Relaxed surfaces of GeTcW24Mo3As (P4mm)

Miller indices refer to the conventional cell with roughly a = 3.2 Å, c = 47.0 Å. A slab's termination, or an adsorbate's site, needn't be the most stable one. Unless it was free, the lattice is the bulk crystal's, which may come from another functional.

A (001) slab (1 As, 1 Ge, 3 Mo, 1 Tc and 24 W atoms), relaxed in r2SCAN with the first 24 atoms held:
30
Lattice="3.1736 0 0 0 3.1736 0 0 0 59.9503" pbc="T T F"
Mo 1.587 1.587 11.803
W 0 0 13.37
W 1.587 1.587 14.96
W 0 0 16.533
W 1.587 1.587 18.13
W 0 0 19.7
W 1.587 1.587 21.293
W 0 0 22.868
W 1.587 1.587 24.458
W 0 0 26.036
W 1.587 1.587 27.622
W 0 0 29.201
W 1.587 1.587 30.787
W 0 0 32.367
W 1.587 1.587 33.951
W 0 0 35.533
W 1.587 1.587 37.117
W 0 0 38.7
W 1.587 1.587 40.283
W 0 0 41.865
W 1.587 1.587 43.45
W 0 0 45.033
W 1.587 1.587 46.614
W 0 0 48.203
Ge 0 0 7.291
Tc 1.587 1.587 8.737
W 0 0 10.211
Mo 1.587 1.587 49.753
Mo 0 0 51.302
As 1.587 1.587 52.632

A (110) slab (5 As, 5 Ge, 15 Mo, 5 Tc and 120 W atoms), relaxed in r2SCAN:
150
Lattice="4.4882 0 0 0 47.03 0 0 0 23.7164" pbc="T T F"
As 2.244 44.603 6.8
Ge 0 0.56 6.888
W 2.244 10.839 7.442
W 0 12.401 7.446
W 2.244 13.979 7.441
W 0 15.547 7.444
W 2.244 17.121 7.441
W 0 18.695 7.443
W 2.244 20.268 7.443
W 0 21.84 7.444
W 2.244 23.415 7.444
W 0 24.988 7.443
W 2.244 26.562 7.444
W 0 28.137 7.443
W 2.244 29.711 7.443
W 0 31.282 7.442
W 2.244 32.854 7.441
W 0 34.422 7.448
Tc 2.244 1.57 7.547
W 0 3.092 7.536
Mo 2.244 4.622 7.468
W 0 6.132 7.491
W 2.244 7.722 7.456
W 0 9.261 7.462
W 2.244 35.983 7.456
W 0 37.537 7.451
W 2.244 39.099 7.477
W 0 40.624 7.471
Mo 2.244 42.097 7.455
Mo 0 43.687 7.451
As 0 45.264 9.429
Ge 2.244 46.967 9.421
W 2.244 2.918 9.638
W 2.244 6.075 9.627
W 0 7.677 9.627
W 2.244 9.242 9.619
W 0 10.836 9.614
W 2.244 12.397 9.61
W 0 13.978 9.609
W 2.244 15.548 9.61
W 0 17.124 9.607
W 2.244 18.696 9.609
W 0 20.269 9.608
W 2.244 21.842 9.609
W 0 23.415 9.608
W 2.244 24.988 9.608
W 0 26.561 9.609
W 2.244 28.135 9.608
W 0 29.707 9.609
W 2.244 31.28 9.608
W 0 32.854 9.609
W 2.244 34.424 9.617
W 0 36.008 9.619
W 2.244 37.587 9.628
W 0 39.173 9.637
W 2.244 40.763 9.644
Mo 0 42.326 9.597
Mo 2.244 44.073 9.551
Tc 0 1.35 9.665
Mo 0 4.517 9.654
Tc 2.244 1.274 11.858
W 0 2.882 11.858
Mo 2.244 4.476 11.858
W 0 6.077 11.858
W 2.244 7.67 11.858
W 0 9.249 11.858
W 2.244 10.834 11.858
W 0 12.401 11.858
W 2.244 13.979 11.858
W 0 15.548 11.858
W 2.244 17.123 11.858
W 0 18.694 11.858
W 2.244 20.269 11.858
W 0 21.841 11.858
W 2.244 23.415 11.858
W 0 24.989 11.858
W 2.244 26.562 11.858
W 0 28.135 11.858
W 2.244 29.707 11.858
W 0 31.28 11.858
W 2.244 32.854 11.858
W 0 34.428 11.858
W 2.244 36.003 11.858
W 0 37.588 11.858
W 2.244 39.177 11.858
W 0 40.807 11.858
Mo 2.244 42.358 11.858
Mo 0 44.09 11.858
As 2.244 45.263 11.858
Ge 0 46.989 11.858
Tc 0 1.35 14.051
W 2.244 2.918 14.079
Mo 0 4.517 14.062
W 2.244 6.075 14.09
W 0 7.677 14.09
W 2.244 9.242 14.098
W 0 10.836 14.102
W 2.244 12.397 14.106
W 0 13.978 14.108
W 2.244 15.548 14.107
W 0 17.124 14.109
W 2.244 18.696 14.108
W 0 20.269 14.109
W 2.244 21.842 14.108
W 0 23.415 14.108
W 2.244 24.988 14.109
W 0 26.561 14.108
W 2.244 28.135 14.108
W 0 29.707 14.108
W 2.244 31.28 14.108
W 0 32.854 14.107
W 2.244 34.424 14.1
W 0 36.008 14.097
W 2.244 37.587 14.088
W 0 39.173 14.079
W 2.244 40.763 14.072
Mo 0 42.326 14.119
Mo 2.244 44.073 14.165
As 0 45.264 14.288
Ge 2.244 46.967 14.295
Tc 2.244 1.57 16.169
W 0 3.092 16.181
Mo 2.244 4.622 16.248
W 0 6.132 16.225
W 2.244 39.099 16.24
W 0 40.624 16.245
W 2.244 7.722 16.261
W 0 9.261 16.254
W 2.244 10.839 16.274
W 0 12.401 16.27
W 2.244 13.979 16.275
W 0 15.547 16.272
W 2.244 17.121 16.275
W 0 18.695 16.273
W 2.244 20.268 16.273
W 0 21.84 16.273
W 2.244 23.415 16.273
W 0 24.988 16.273
W 2.244 26.562 16.272
W 0 28.137 16.273
W 2.244 29.711 16.273
W 0 31.282 16.275
W 2.244 32.854 16.275
W 0 34.422 16.268
W 2.244 35.983 16.261
W 0 37.537 16.265
Mo 2.244 42.097 16.261
Mo 0 43.687 16.266
Ge 0 0.56 16.828
As 2.244 44.603 16.917

A (105) slab (4 As, 4 Ge, 12 Mo, 4 Tc and 96 W atoms), relaxed in r2SCAN with the first 40 atoms held:
120
Lattice="3.1736 0 0 0 49.6349 0 0 0 25.859" pbc="T T F"
W 0 3.656 11.374
W 1.587 8.673 11.392
W 0 13.67 11.403
W 1.587 18.681 11.419
W 0 23.685 11.433
W 1.587 28.693 11.448
Tc 1.587 48.326 11.373
W 0 33.699 11.462
W 1.587 38.706 11.477
Mo 0 43.784 11.515
Mo 1.587 1.663 12.376
W 0 6.652 12.385
W 1.587 11.67 12.403
W 0 16.671 12.416
W 1.587 21.68 12.431
W 0 26.685 12.445
W 1.587 31.693 12.46
W 0 36.7 12.475
Mo 1.587 41.642 12.467
Ge 0 46.59 12.462
W 1.587 4.655 13.385
W 0 9.654 13.397
W 1.587 14.669 13.415
W 0 19.67 13.427
W 1.587 24.678 13.442
As 1.587 44.359 13.384
W 0 49.348 13.393
W 0 29.685 13.457
W 1.587 34.694 13.472
W 0 39.704 13.488
W 0 2.641 14.381
W 1.587 7.658 14.399
W 0 12.655 14.41
W 1.587 17.666 14.426
W 0 22.67 14.44
Tc 1.587 47.311 14.38
W 1.587 27.678 14.455
W 0 32.684 14.469
W 1.587 37.691 14.484
Mo 0 42.769 14.523
As 1.587 46.526 7.171
W 0 1.702 7.61
W 1.587 6.615 7.581
W 0 11.622 7.588
W 1.587 16.636 7.605
W 0 21.64 7.619
W 1.587 26.647 7.634
W 0 31.652 7.648
W 1.587 36.651 7.66
W 0 41.669 7.693
W 0 4.722 8.381
W 1.587 9.744 8.392
W 0 14.749 8.408
W 1.587 19.754 8.422
W 0 24.761 8.436
W 1.587 29.766 8.451
W 0 34.771 8.466
W 1.587 39.77 8.492
Mo 0 44.984 8.522
Tc 1.587 49.467 8.496
Ge 0 47.575 9.214
Mo 1.587 2.717 9.368
W 0 7.686 9.369
W 1.587 12.7 9.381
W 0 17.706 9.398
W 1.587 22.712 9.411
W 0 27.719 9.426
W 1.587 32.724 9.44
Mo 1.587 42.718 9.374
W 0 37.726 9.454
W 0 0.687 10.398
W 1.587 5.678 10.397
W 0 10.673 10.41
W 1.587 15.682 10.424
W 0 20.687 10.438
As 1.587 45.474 10.35
W 1.587 25.693 10.453
W 0 30.7 10.468
W 1.587 35.704 10.484
W 0 40.714 10.493
Mo 1.587 0.638 15.374
W 0 5.64 15.372
W 1.587 10.651 15.392
W 0 15.657 15.406
W 1.587 20.663 15.42
W 0 25.669 15.435
W 1.587 30.675 15.45
Ge 0 45.496 15.434
W 0 35.68 15.462
Mo 1.587 40.66 15.474
W 1.587 3.623 16.408
W 0 8.623 16.419
W 1.587 13.631 16.432
W 0 18.638 16.448
W 1.587 23.644 16.461
W 0 28.65 16.477
W 1.587 33.655 16.493
W 0 38.65 16.511
W 0 48.239 16.492
As 1.587 43.408 16.635
Tc 1.587 46.099 17.217
W 0 1.559 17.343
W 1.587 6.578 17.394
W 0 11.582 17.407
W 1.587 16.59 17.424
W 0 21.596 17.437
W 1.587 26.6 17.452
W 0 31.606 17.467
W 1.587 36.616 17.47
Mo 0 41.528 17.454
W 0 4.688 18.196
W 1.587 9.698 18.212
W 0 14.704 18.224
W 1.587 19.71 18.24
Mo 1.587 49.289 18.181
W 0 24.715 18.255
W 1.587 29.719 18.269
W 0 34.72 18.28
Mo 1.587 39.638 18.323
Ge 0 44.572 18.622

A (111) slab (5 As, 5 Ge, 15 Mo, 5 Tc and 120 W atoms), relaxed in r2SCAN with the first 56 atoms held:
150
Lattice="4.4882 0 0 2.2441 47.0835 0 0 0 25.861" pbc="T T F"
W 2.244 26.336 10.878
W 4.488 27.917 10.954
W 2.244 29.499 11.029
W 4.488 31.08 11.105
W 2.244 32.661 11.18
W 4.488 34.241 11.256
W 2.244 35.825 11.331
W 4.488 37.406 11.407
W 2.244 38.985 11.482
W 4.488 40.572 11.558
Mo 2.244 42.08 11.63
Mo 4.488 43.803 11.712
As 2.244 44.944 11.766
Tc 4.488 0.973 11.915
Ge 4.488 46.762 11.853
W 2.244 2.585 11.992
Mo 4.488 4.106 12.064
W 2.244 5.672 12.139
W 4.488 7.26 12.215
W 2.244 8.831 12.29
W 4.488 10.426 12.366
W 2.244 11.995 12.441
W 4.488 13.586 12.517
W 2.244 15.159 12.592
W 4.488 16.747 12.668
W 2.244 18.323 12.743
W 4.488 19.907 12.818
W 2.244 21.484 12.894
W 4.488 23.069 12.969
W 2.244 24.647 13.045
W 4.488 26.229 13.12
W 2.244 27.81 13.195
W 4.488 29.392 13.271
W 2.244 30.973 13.346
W 4.488 32.554 13.422
W 2.244 34.134 13.497
W 4.488 35.718 13.573
W 2.244 37.299 13.648
W 4.488 38.878 13.724
W 2.244 40.465 13.799
Mo 4.488 41.973 13.871
Mo 2.244 43.696 13.953
As 4.488 44.838 14.008
Ge 2.244 46.655 14.095
Tc 2.244 0.866 14.156
W 4.488 2.479 14.233
Mo 2.244 4 14.306
W 4.488 5.565 14.381
W 2.244 7.153 14.456
W 4.488 8.724 14.531
W 2.244 10.319 14.607
W 4.488 11.888 14.682
W 2.244 13.479 14.758
W 4.488 15.052 14.833
W 2.244 16.641 14.909
W 4.488 18.216 14.984
Ge 2.242 0.272 7.08
Tc 4.486 1.362 7.663
W 2.244 2.861 7.662
Mo 4.488 4.428 7.679
W 2.245 5.945 7.769
W 4.489 7.543 7.819
W 2.244 9.087 7.9
W 4.488 10.669 7.962
W 2.244 12.231 8.044
W 4.488 13.812 8.115
W 2.244 15.384 8.194
W 4.488 16.963 8.267
W 2.244 18.539 8.345
W 4.489 20.119 8.419
W 2.244 21.698 8.497
W 4.488 23.279 8.573
W 2.243 24.861 8.648
W 4.488 26.443 8.725
As 4.489 44.519 8.67
W 2.244 28.026 8.799
W 4.488 29.604 8.874
W 2.244 31.182 8.948
W 4.488 32.76 9.02
W 2.245 34.333 9.094
W 4.488 35.899 9.174
W 2.244 37.47 9.238
W 4.488 39.045 9.34
W 2.245 40.595 9.401
Mo 4.488 42.09 9.475
Ge 2.244 46.687 9.459
Mo 2.245 43.802 9.555
Tc 2.243 1.205 9.773
W 4.488 2.665 9.765
Mo 2.244 4.274 9.841
W 4.489 5.802 9.901
W 2.244 7.403 9.979
W 4.489 8.959 10.052
W 2.244 10.552 10.126
W 4.488 12.117 10.2
W 2.244 13.702 10.275
W 4.488 15.277 10.35
W 2.244 16.858 10.424
W 4.488 18.437 10.501
W 2.244 20.016 10.575
W 4.488 21.597 10.651
W 2.244 23.176 10.726
W 4.488 24.757 10.802
W 2.244 19.798 15.062
W 4.488 21.378 15.136
W 2.244 22.957 15.212
W 4.488 24.537 15.287
W 2.244 26.116 15.362
W 4.488 27.696 15.437
W 2.244 29.274 15.513
W 4.489 30.852 15.588
W 2.244 32.428 15.662
W 4.488 34.001 15.734
W 2.244 35.58 15.808
W 4.488 37.154 15.885
W 2.244 38.735 15.951
W 4.488 40.308 16.032
Mo 2.245 41.866 16.125
Tc 4.489 0.9 16.217
Mo 4.489 43.515 16.266
W 2.244 2.418 16.35
As 2.245 44.804 16.415
Mo 4.487 3.978 16.482
W 2.244 5.501 16.514
W 4.488 7.097 16.622
W 2.244 8.642 16.681
W 4.488 10.23 16.773
W 2.245 11.793 16.835
Ge 4.489 46.893 16.845
W 4.489 13.379 16.917
W 2.244 14.952 16.987
W 4.488 16.534 17.066
W 2.245 18.113 17.139
W 4.489 19.693 17.217
W 2.245 21.273 17.291
W 4.488 22.852 17.367
W 2.243 24.432 17.443
W 4.488 26.012 17.517
W 2.244 27.592 17.593
W 4.488 29.169 17.669
W 2.245 30.746 17.745
W 4.489 32.321 17.822
W 2.244 33.893 17.896
W 4.489 35.45 17.972
W 2.244 37.002 18.056
W 4.488 38.56 18.115
W 2.244 40.079 18.189
Mo 4.489 41.566 18.287
Mo 2.245 43.119 18.335
As 4.489 44.075 19.008

A (104) slab (4 As, 4 Ge, 12 Mo, 4 Tc and 96 W atoms), relaxed in r2SCAN with the first 44 atoms held:
120
Lattice="3.1736 0 0 0 48.7132 0 0 0 26.8189" pbc="T T F"
W 1.587 20.539 11.317
W 0 38.595 11.26
W 0 2.484 11.375
W 0 15.539 11.611
W 1.587 33.593 11.554
Tc 1.587 46.242 11.681
W 0 28.593 11.848
W 1.587 10.547 11.907
W 1.587 23.594 12.142
Mo 0 41.718 12.103
W 0 5.537 12.199
W 0 18.595 12.436
W 1.587 36.647 12.378
Mo 1.587 0.558 12.498
W 1.587 13.603 12.732
W 0 31.648 12.672
Ge 0 44.577 12.875
W 0 8.596 13.024
W 1.587 26.651 12.967
Mo 1.587 39.638 13.185
W 1.587 3.605 13.321
W 0 21.652 13.261
W 0 34.707 13.498
W 1.587 16.657 13.557
W 0 47.387 13.633
W 0 11.654 13.85
W 1.587 29.708 13.792
As 1.587 42.407 13.933
W 1.587 6.666 14.147
W 0 24.708 14.086
W 0 37.768 14.324
W 0 1.657 14.439
W 1.587 19.712 14.381
W 1.587 32.766 14.618
W 0 14.712 14.675
Tc 1.587 45.415 14.745
W 0 27.766 14.912
W 1.587 9.72 14.971
W 1.587 22.767 15.206
Mo 0 40.891 15.167
W 0 4.71 15.263
W 1.587 35.82 15.442
W 0 17.768 15.5
Mo 1.587 48.444 15.562
W 1.587 18.21 7.628
W 0 36.281 7.577
W 0 0.259 7.734
As 1.587 44.342 7.663
W 0 13.249 7.933
W 1.587 31.306 7.872
W 1.587 8.275 8.217
W 0 26.314 8.158
W 1.587 21.36 8.431
W 0 39.387 8.366
W 0 3.261 8.476
W 1.587 34.455 8.501
W 0 16.41 8.552
Tc 1.587 47.156 8.728
W 1.587 11.424 8.85
W 0 29.475 8.79
Mo 0 42.771 9.002
W 0 6.445 9.142
W 1.587 24.49 9.077
W 0 19.446 9.336
W 1.587 37.486 9.3
Mo 1.587 1.426 9.416
W 0 32.484 9.595
W 1.587 14.43 9.653
Ge 0 45.37 9.671
W 0 9.446 9.95
W 1.587 27.495 9.89
Mo 1.587 40.511 9.983
W 1.587 4.448 10.211
W 0 22.49 10.164
W 1.587 17.47 10.511
W 0 35.524 10.456
W 0 48.165 10.57
W 0 12.485 10.812
W 1.587 30.535 10.751
As 1.587 43.292 10.817
W 0 25.533 11.036
W 1.587 7.486 11.094
W 0 30.823 15.723
W 1.587 12.776 15.783
Ge 0 43.688 15.918
W 1.587 25.824 16.006
W 0 7.773 16.067
W 0 20.837 16.307
Mo 1.587 38.856 16.252
W 1.587 2.782 16.362
W 0 33.862 16.591
W 1.587 15.819 16.654
W 0 46.489 16.818
W 0 10.814 16.929
W 1.587 28.861 16.869
W 1.587 5.826 17.224
W 0 23.878 17.163
As 1.587 41.632 17.201
W 0 36.883 17.429
W 0 0.795 17.529
W 1.587 18.862 17.482
W 0 13.818 17.742
W 1.587 31.863 17.678
Tc 1.587 44.392 17.666
W 1.587 8.837 18.03
W 0 26.887 17.968
Mo 0 39.838 18.225
W 0 3.837 18.308
W 1.587 21.899 18.266
W 1.587 34.995 18.336
W 0 16.946 18.386
Mo 1.587 47.576 18.464
W 0 30.042 18.602
W 1.587 11.995 18.662
W 0 7.006 18.943
W 1.587 25.056 18.883
Ge 0 42.921 19.116
W 1.587 2.022 19.23
W 0 20.1 19.191
Mo 1.587 38.071 19.169

A (112) slab (5 As, 5 Ge, 15 Mo, 5 Tc and 120 W atoms), relaxed in r2SCAN with the first 64 atoms held:
150
Lattice="4.4882 0 0 0 47.2437 0 0 0 27.6984" pbc="T T F"
W 0 19.52 11.528
Mo 0 43.442 11.557
W 2.244 21.092 11.678
As 2.244 44.579 11.665
W 0 22.671 11.829
Ge 0 46.39 11.838
Tc 2.244 0.437 11.961
W 2.244 24.244 11.979
W 0 2.044 12.114
W 0 25.82 12.129
Mo 2.244 3.56 12.259
W 2.244 27.396 12.279
W 0 5.12 12.408
W 0 28.973 12.43
W 2.244 6.702 12.559
W 2.244 30.548 12.58
W 0 8.268 12.708
W 0 32.124 12.731
W 2.244 9.858 12.86
W 2.244 33.699 12.881
W 0 11.421 13.009
W 0 35.277 13.032
W 2.244 13.007 13.161
W 2.244 36.853 13.182
W 0 14.575 13.31
W 0 38.426 13.332
W 2.244 16.158 13.461
W 2.244 40.008 13.483
W 0 17.728 13.611
Mo 0 41.511 13.627
W 2.244 19.307 13.762
Mo 2.244 43.229 13.79
W 0 20.879 13.912
As 0 44.366 13.899
W 2.244 22.458 14.063
Ge 2.244 46.177 14.072
Tc 0 0.223 14.195
W 0 24.031 14.213
W 2.244 1.831 14.348
W 2.244 25.607 14.363
Mo 0 3.346 14.493
W 0 27.182 14.513
W 2.244 4.907 14.642
W 2.244 28.759 14.664
W 0 6.489 14.793
W 0 30.335 14.814
W 2.244 8.055 14.942
W 2.244 31.911 14.965
W 0 9.644 15.094
W 0 33.485 15.115
W 2.244 11.208 15.243
W 2.244 35.064 15.266
W 0 12.794 15.395
W 0 36.639 15.416
W 2.244 14.362 15.544
W 2.244 38.213 15.566
W 0 15.945 15.695
W 0 39.795 15.717
W 2.244 17.515 15.845
Mo 2.244 41.298 15.861
W 0 19.094 15.996
Mo 0 43.015 16.024
W 2.244 20.665 16.146
As 2.244 44.153 16.133
Ge 0 0.147 6.874
Tc 2.244 1.023 7.679
W 0 2.552 7.816
Mo 2.244 4.09 7.903
W 0 5.609 8.06
W 2.244 7.198 8.182
W 0 8.737 8.338
W 2.244 10.309 8.471
W 0 11.866 8.627
W 2.244 13.439 8.774
W 0 15.006 8.928
W 2.244 16.578 9.076
W 0 18.151 9.231
W 2.244 19.725 9.38
As 0 42.073 9.389
Ge 2.244 46.429 9.438
W 0 21.302 9.533
Mo 2.244 43.505 9.505
W 2.244 22.878 9.683
Tc 0 0.746 9.823
W 0 24.455 9.833
W 2.244 2.209 9.878
W 2.244 26.03 9.983
Mo 0 3.829 10.054
W 0 27.605 10.13
W 2.244 5.355 10.182
W 0 6.95 10.334
W 2.244 29.177 10.28
W 0 30.748 10.433
W 2.244 8.502 10.479
W 0 10.09 10.629
W 2.244 32.328 10.581
W 0 33.905 10.738
W 2.244 11.649 10.776
W 0 13.229 10.927
W 2.244 35.485 10.89
W 0 37.078 11.042
W 2.244 14.798 11.078
W 0 16.374 11.226
W 2.244 38.641 11.197
W 0 40.157 11.254
Mo 2.244 41.699 11.29
W 2.244 17.946 11.378
Tc 2.244 0.148 16.249
W 0 22.239 16.297
W 2.244 23.813 16.447
W 0 1.657 16.46
W 0 25.385 16.596
Mo 2.244 3.213 16.664
W 2.244 26.957 16.747
W 0 4.735 16.77
Ge 0 46.254 16.834
W 0 28.528 16.898
W 2.244 6.328 16.952
W 2.244 30.095 17.048
W 0 7.869 17.087
W 0 31.667 17.195
W 2.244 9.451 17.252
W 2.244 33.23 17.343
W 0 11.012 17.389
W 2.244 12.592 17.545
W 0 34.801 17.498
W 2.244 36.351 17.648
W 0 14.161 17.691
W 2.244 15.738 17.846
W 0 37.933 17.785
W 0 17.31 17.993
W 2.244 39.482 17.968
W 2.244 18.882 18.146
Mo 0 41.02 18.11
Mo 2.244 42.521 18.146
W 0 20.454 18.295
W 2.244 22.027 18.444
W 0 23.601 18.595
W 2.244 25.177 18.742
As 0 43.599 18.732
W 0 26.75 18.894
W 2.244 28.318 19.046
W 0 29.899 19.2
W 2.244 31.462 19.349
W 0 33.029 19.504
W 2.244 34.555 19.66
W 0 36.123 19.815
W 2.244 37.63 19.926
W 0 39.193 20.04
Mo 2.244 40.606 20.194

A (112) slab (5 As, 5 Ge, 15 Mo, 5 Tc and 120 W atoms), relaxed in r2SCAN with the first 54 atoms held:
150
Lattice="4.4882 0 0 0 47.2437 0 0 0 25.7591" pbc="T T F"
W 0 13.22 10.936
W 0 37.066 10.957
W 2.244 14.788 11.086
W 2.244 38.639 11.108
W 0 16.371 11.237
W 0 40.222 11.259
W 2.244 17.941 11.387
Mo 2.244 41.724 11.402
W 0 19.52 11.537
Mo 0 43.442 11.566
W 2.244 21.092 11.687
As 2.244 44.579 11.674
W 0 22.671 11.838
Ge 0 46.39 11.847
Tc 2.244 0.437 11.97
W 2.244 24.244 11.988
W 0 2.044 12.124
W 0 25.82 12.138
Mo 2.244 3.56 12.268
W 2.244 27.396 12.289
W 0 5.12 12.417
W 0 28.973 12.439
W 2.244 6.702 12.568
W 2.244 30.548 12.59
W 0 8.268 12.718
W 0 32.124 12.74
W 2.244 9.858 12.869
W 2.244 33.699 12.89
W 0 11.421 13.019
W 0 35.277 13.041
W 2.244 13.007 13.17
W 2.244 36.853 13.191
W 0 14.575 13.32
W 0 38.426 13.342
W 2.244 16.158 13.471
W 2.244 40.008 13.492
W 0 17.728 13.62
Mo 0 41.511 13.636
W 2.244 19.307 13.771
Mo 2.244 43.229 13.8
W 0 20.879 13.921
As 0 44.366 13.908
W 2.244 22.458 14.072
Ge 2.244 46.177 14.081
Tc 0 0.223 14.204
W 0 24.031 14.222
W 2.244 1.831 14.358
W 2.244 25.607 14.372
Mo 0 3.346 14.502
W 0 27.182 14.523
W 2.244 4.907 14.651
W 2.244 28.759 14.673
W 0 6.489 14.802
W 0 30.335 14.824
Ge 0 47.206 7.11
W 0 23.276 7.58
Tc 2.244 1.026 7.743
W 2.244 24.754 7.665
W 0 2.521 7.811
W 0 26.329 7.778
Mo 2.244 4.089 7.903
W 2.244 27.849 7.896
W 0 29.418 8.046
W 0 5.599 8.065
W 2.244 7.194 8.189
W 2.244 30.96 8.196
W 0 8.728 8.341
W 0 32.535 8.355
W 2.244 10.298 8.477
W 2.244 34.101 8.504
W 0 11.856 8.634
As 0 44.306 8.551
W 0 35.67 8.661
W 2.244 13.428 8.784
W 2.244 37.235 8.797
W 0 15.011 8.941
W 0 38.807 8.975
W 2.244 16.585 9.097
W 2.244 40.355 9.105
W 0 18.175 9.253
Mo 0 41.845 9.252
W 2.244 19.744 9.384
Mo 2.244 43.55 9.41
W 0 21.325 9.477
W 2.244 22.853 9.547
Ge 2.244 46.426 9.452
Tc 0 0.768 9.842
W 0 24.479 9.764
W 2.244 2.226 9.904
W 2.244 26.048 9.908
Mo 0 3.831 10.055
W 0 27.637 10.059
W 2.244 5.353 10.188
W 2.244 29.199 10.205
W 0 6.949 10.341
W 0 30.777 10.358
W 2.244 8.5 10.487
W 2.244 32.342 10.505
W 0 10.087 10.637
W 0 33.915 10.66
W 2.244 11.645 10.786
W 2.244 35.489 10.808
W 2.244 8.058 14.951
W 2.244 31.897 14.972
W 0 9.639 15.102
W 0 33.465 15.12
W 2.244 11.206 15.251
W 2.244 35.036 15.269
W 0 12.776 15.4
W 0 36.606 15.42
W 2.244 14.351 15.552
W 2.244 38.18 15.56
W 0 15.913 15.699
W 0 39.748 15.716
W 2.244 17.502 15.851
Mo 2.244 41.299 15.881
W 0 19.072 15.996
Mo 0 42.945 16.099
W 2.244 20.698 16.211
Tc 2.244 0.157 16.263
W 0 22.225 16.282
As 2.244 44.219 16.312
W 2.244 23.805 16.375
W 0 1.666 16.471
W 0 25.376 16.506
Mo 2.244 3.217 16.677
W 2.244 26.968 16.66
W 0 4.737 16.778
W 0 28.542 16.817
Ge 0 46.277 16.83
W 2.244 6.325 16.96
W 2.244 30.126 16.973
W 0 7.866 17.09
W 0 31.695 17.131
W 2.244 9.456 17.262
W 2.244 33.261 17.278
W 0 11.012 17.394
W 0 34.808 17.428
W 2.244 12.596 17.564
W 2.244 36.348 17.583
W 0 14.134 17.709
W 0 37.902 17.714
W 2.244 15.707 17.864
W 2.244 39.414 17.86
W 0 17.225 17.981
Mo 0 40.896 18.027
W 2.244 18.799 18.096
Mo 2.244 42.445 18.148
W 0 20.274 18.18
As 0 43.371 18.864

A (113) slab (5 As, 5 Ge, 15 Mo, 5 Tc and 120 W atoms), relaxed in r2SCAN with the first 90 atoms held:
150
Lattice="4.4882 0 0 2.2441 47.5094 0 0 0 30.0324" pbc="T T F"
W 4.488 14.069 11.788
W 2.244 30.06 11.81
Ge 4.488 45.919 11.813
W 2.244 15.643 12.013
W 4.488 31.626 12.034
Tc 2.244 47.201 11.997
W 2.244 1.29 12.225
W 4.488 17.205 12.236
W 2.244 33.192 12.258
Mo 4.488 2.798 12.441
W 2.244 18.775 12.461
W 4.488 34.762 12.483
W 2.244 4.349 12.663
W 4.488 20.338 12.685
W 2.244 36.328 12.707
W 4.488 5.923 12.888
W 2.244 21.908 12.91
W 4.488 37.893 12.931
W 2.244 7.48 13.111
W 4.488 23.472 13.134
W 2.244 39.467 13.156
W 4.488 9.061 13.338
W 2.244 25.04 13.358
Mo 4.488 40.961 13.37
W 2.244 10.615 13.56
W 4.488 26.606 13.582
Mo 2.244 42.669 13.615
W 4.488 12.192 13.786
W 2.244 28.175 13.807
As 4.488 43.8 13.777
W 2.244 13.751 14.009
W 4.488 29.742 14.031
Ge 2.244 45.601 14.034
W 4.488 15.325 14.234
Tc 4.488 46.883 14.218
W 2.244 31.308 14.255
W 4.488 0.972 14.447
W 2.244 16.887 14.458
W 4.488 32.874 14.48
Mo 2.244 2.48 14.663
W 4.488 18.457 14.683
W 2.244 34.444 14.704
W 4.488 4.031 14.885
W 2.244 20.02 14.906
W 4.488 36.01 14.928
W 2.244 5.605 15.11
W 4.488 21.59 15.131
W 2.244 37.575 15.153
W 4.488 7.162 15.333
W 2.244 23.154 15.355
W 4.488 39.149 15.378
W 2.244 8.743 15.559
W 4.488 24.722 15.58
Mo 2.244 40.643 15.592
W 4.488 10.297 15.782
W 2.244 26.288 15.804
Mo 4.488 42.351 15.836
W 2.244 11.874 16.007
W 4.488 27.857 16.028
As 2.244 43.482 15.998
W 4.488 13.433 16.231
W 2.244 29.424 16.253
Ge 4.488 45.283 16.256
Tc 2.244 46.565 16.439
W 2.244 15.007 16.456
W 4.488 30.99 16.477
W 2.244 0.654 16.668
W 4.488 16.569 16.679
W 2.244 32.556 16.701
Mo 4.488 2.162 16.884
W 2.244 18.139 16.904
W 4.488 34.126 16.926
W 2.244 3.713 17.106
W 4.488 19.702 17.128
W 2.244 35.692 17.15
W 4.488 5.287 17.331
W 2.244 21.272 17.353
W 4.488 37.257 17.374
W 2.244 6.844 17.554
W 4.488 22.836 17.577
W 2.244 38.831 17.599
W 4.488 8.425 17.781
W 2.244 24.404 17.801
Mo 4.488 40.325 17.813
W 2.244 9.979 18.003
W 4.488 25.97 18.025
Mo 2.244 42.033 18.058
W 4.488 11.556 18.229
W 2.244 27.539 18.25
As 4.488 43.164 18.219
Ge 4.488 47.279 6.81
Tc 4.488 0.56 7.715
W 2.244 2.079 7.945
Mo 4.488 3.601 8.102
W 2.244 5.092 8.331
W 4.488 6.656 8.536
W 2.244 8.173 8.764
W 4.488 9.729 8.972
W 2.244 11.27 9.2
W 4.488 12.834 9.422
Ge 2.243 46.303 9.501
W 2.244 14.389 9.651
Tc 2.244 0.155 9.83
W 4.488 15.952 9.875
W 4.488 1.611 9.976
W 2.244 17.515 10.101
Mo 2.244 3.195 10.26
W 4.489 19.079 10.324
W 4.488 4.716 10.45
W 2.244 20.645 10.55
W 2.244 6.291 10.682
W 4.488 22.212 10.777
W 4.488 7.834 10.899
W 2.244 23.783 11.001
W 2.244 9.406 11.123
W 4.488 25.355 11.227
W 4.488 10.954 11.341
W 2.244 26.93 11.445
W 2.244 12.52 11.566
W 4.488 28.495 11.663
W 2.244 13.118 18.374
W 4.488 29.09 18.472
W 4.488 14.684 18.595
W 2.244 30.652 18.695
W 2.244 16.256 18.811
W 4.488 32.205 18.912
W 4.488 17.826 19.037
W 2.244 33.769 19.136
W 2.244 19.396 19.261
W 4.488 35.317 19.356
W 4.488 20.964 19.487
W 2.244 36.889 19.569
W 2.244 22.53 19.713
W 4.488 38.417 19.785
W 4.488 24.096 19.937
Mo 2.244 39.981 20.088
W 2.244 25.66 20.161
W 4.488 27.218 20.389
Mo 4.488 41.461 20.359
W 2.244 28.775 20.615
As 2.244 42.764 20.634
W 4.488 30.331 20.84
W 2.244 31.882 21.057
W 4.489 33.418 21.279
W 2.244 34.953 21.498
W 4.488 36.489 21.71
W 2.244 38.005 21.914
Mo 4.488 39.447 22.197
Mo 2.244 40.991 22.45
As 4.488 41.712 23.355
